Relaxed structures: F-43m CdTe(111)B on R-3m Bi2Te3(0001)

4 cells of CdTe(111)B on 4 of Bi2Te3(0001), with [10-1] along [1-210]; the film is strained by −4.8% and −4.8% in the plane and +4.2% along its normal. The learned potential PET-MAD placed the film on the substrate, for up to three pairs of terminations. DFT then relaxed up to 6 Å on each side of the interface, with the rest of the substrate held and the rest of the film rigid, and the same atoms of each slab alone.

The strained slab of F-43m CdTe(111)B alone (24 Cd and 24 Te atoms), relaxed in r2SCAN+rVV10:
48
Lattice="8.7864 0 0 -4.3932 7.6092 0 0 0 33.6" pbc="T T F"
Cd 0.011 5.468 6.579
Te -2.184 3.858 7.024
Te 4.34 7.599 7.02
Te 2.142 3.8 7.11
Te 4.354 0.394 7.516
Cd -0.063 2.413 8.353
Cd -2.353 6.537 8.431
Cd 2.273 6.519 8.458
Cd 4.407 3.146 8.588
Te -0.037 2.568 11.195
Te -2.235 6.37 11.239
Te 4.361 2.584 11.273
Te 2.164 6.369 11.255
Cd 2.16 1.303 12.356
Cd 6.553 1.303 12.356
Cd -0.037 5.108 12.356
Cd 4.356 5.108 12.356
Te 2.159 1.304 15.159
Te 6.552 1.304 15.159
Te -0.038 5.109 15.159
Te 4.355 5.109 15.159
Cd 4.356 0.035 16.284
Cd 8.749 0.035 16.284
Cd 2.16 3.84 16.284
Cd 6.553 3.84 16.284
Te 4.356 0.036 19.087
Te 8.749 0.036 19.087
Te 2.159 3.841 19.087
Te 6.552 3.841 19.087
Cd -0.037 2.571 20.212
Cd 4.356 2.571 20.212
Cd -2.234 6.376 20.212
Cd 2.16 6.376 20.212
Te -0.038 2.573 23.014
Te 4.356 2.573 23.014
Te -2.234 6.377 23.014
Te 2.159 6.377 23.014
Cd 2.16 1.304 24.128
Cd 6.553 1.321 24.157
Cd -0.051 5.101 24.158
Cd 4.371 5.101 24.161
Te 2.151 1.302 26.948
Te 6.538 1.721 26.96
Cd 2.15 4.091 27.012
Te -0.408 4.896 26.96
Te 4.704 4.904 26.967
Cd 0.174 7.512 27.017
Cd 4.126 7.523 27.013

The interface (24 Bi, 24 Cd and 60 Te atoms), relaxed in r2SCAN+rVV10:
108
Lattice="8.7864 0 0 -4.3932 7.6092 0 0 0 69.12" pbc="T T F"
Te 0.007 0.005 7.016
Te 4.4 0.005 7.016
Te -2.189 3.81 7.016
Te 2.204 3.81 7.016
Bi 2.203 1.273 8.723
Bi 6.597 1.273 8.723
Bi 0.007 5.078 8.723
Bi 4.4 5.078 8.723
Te 0.003 2.54 10.787
Te 4.397 2.54 10.787
Te -2.193 6.345 10.787
Te 2.2 6.345 10.787
Bi 0 0 12.824
Bi 4.393 0 12.824
Bi -2.197 3.805 12.824
Bi 2.197 3.805 12.824
Te 2.197 1.268 14.543
Te 6.59 1.268 14.543
Te 0 5.073 14.543
Te 4.393 5.073 14.543
Te 0 2.536 17.555
Te 4.393 2.536 17.555
Te -2.197 6.341 17.555
Te 2.197 6.341 17.555
Bi 0 0 19.274
Bi 4.393 0 19.274
Bi -2.197 3.805 19.274
Bi 2.197 3.805 19.274
Te 2.197 1.268 21.312
Te 6.59 1.268 21.312
Te 0 5.073 21.312
Te 4.393 5.073 21.312
Bi 0 2.536 23.351
Bi 4.393 2.536 23.351
Bi -2.197 6.341 23.351
Bi 2.197 6.341 23.351
Te 0 0 25.07
Te 4.393 0 25.07
Te -2.197 3.805 25.07
Te 2.197 3.805 25.07
Te 2.197 1.268 28.082
Te 6.59 1.268 28.082
Te 0 5.073 28.082
Te 4.393 5.073 28.082
Bi 0 2.536 29.801
Bi 4.393 2.536 29.801
Bi -2.197 6.341 29.801
Bi 2.197 6.341 29.801
Te 0.008 0.01 31.848
Te 2.191 3.791 31.849
Te 6.588 3.805 31.832
Te 4.377 0.009 31.852
Bi 2.195 1.266 33.914
Bi 6.588 1.276 33.877
Bi -0.011 5.066 33.877
Bi 4.396 5.067 33.87
Te -0.03 2.553 35.602
Te 4.412 2.553 35.599
Te -2.205 6.312 35.6
Te 2.192 6.341 35.569
Te 2.199 3.904 38.686
Te 0.087 7.562 38.693
Te 4.306 7.583 38.684
Cd 0.435 2.3 40.027
Cd 3.962 2.29 40.018
Cd 2.204 6.345 40.048
Cd -2.203 6.851 40.01
Te -0.005 2.547 42.786
Te 4.422 2.546 42.779
Te -2.188 6.323 42.772
Te 2.207 6.339 42.835
Cd 2.208 1.268 43.903
Cd 6.598 1.258 43.917
Cd 0.012 5.084 43.918
Cd 4.395 5.08 43.918
Te 2.216 1.258 46.716
Te 6.609 1.258 46.716
Te 0.019 5.063 46.716
Te 4.413 5.063 46.716
Cd -2.176 3.793 47.841
Cd 2.217 3.793 47.841
Cd -4.373 7.598 47.841
Cd 0.02 7.598 47.841
Te -2.177 3.794 50.644
Te 2.216 3.794 50.644
Te -4.374 7.599 50.644
Te 0.019 7.599 50.644
Cd 0.02 2.525 51.769
Cd 4.413 2.525 51.769
Cd -2.176 6.33 51.769
Cd 2.217 6.33 51.769
Te 0.019 2.526 54.572
Te 4.413 2.526 54.572
Te -2.177 6.331 54.572
Te 2.216 6.331 54.572
Cd 2.217 1.257 55.697
Cd 6.61 1.257 55.697
Cd 0.02 5.061 55.697
Cd 4.413 5.061 55.697
Te 6.71 1.26 58.375
Te 2.486 1.262 58.507
Te 4.541 4.791 58.5
Cd -4.212 7.476 58.745
Cd 1.971 3.922 58.918
Te -0.331 5.296 58.913
Cd 4.722 0.243 60.135
Cd 6.605 3.473 60.176
Te 5.347 2.025 62.126

The strained slab of F-43m CdTe(111)B alone (24 Cd and 24 Te atoms), relaxed in r2SCAN+rVV10:
48
Lattice="8.7864 0 0 -4.3932 7.6092 0 0 0 38.4" pbc="T T F"
Te 2.207 3.9 7.48
Te 0.102 7.567 7.479
Te 4.33 7.578 7.478
Cd 0.456 2.29 8.83
Cd 3.963 2.284 8.82
Cd 2.217 6.346 8.831
Cd -2.18 6.863 8.817
Te -0.002 2.547 11.585
Te 4.424 2.546 11.579
Te -2.181 6.32 11.574
Te 2.213 6.341 11.624
Cd 2.209 1.266 12.704
Cd 6.6 1.256 12.715
Cd 0.024 5.084 12.717
Cd 4.396 5.082 12.715
Te 2.213 1.251 15.513
Te 6.607 1.251 15.513
Te 0.017 5.056 15.513
Te 4.41 5.056 15.513
Cd -2.179 3.787 16.639
Cd 2.214 3.787 16.639
Cd -4.376 7.591 16.639
Cd 0.018 7.591 16.639
Te -2.18 3.788 19.441
Te 2.213 3.788 19.441
Te -4.376 7.593 19.441
Te 0.017 7.593 19.441
Cd 0.018 2.519 20.566
Cd 4.411 2.519 20.566
Cd -2.179 6.323 20.566
Cd 2.214 6.323 20.566
Te 0.017 2.52 23.369
Te 4.41 2.52 23.369
Te -2.18 6.324 23.369
Te 2.213 6.324 23.369
Cd 2.214 1.25 24.494
Cd 6.607 1.25 24.494
Cd 0.018 5.055 24.494
Cd 4.411 5.055 24.494
Te 6.707 1.253 27.172
Te 2.483 1.256 27.304
Te 4.539 4.784 27.297
Cd -4.214 7.47 27.542
Cd 1.969 3.916 27.716
Te -0.333 5.29 27.71
Cd 4.72 0.236 28.932
Cd 6.603 3.467 28.973
Te 5.345 2.019 30.923
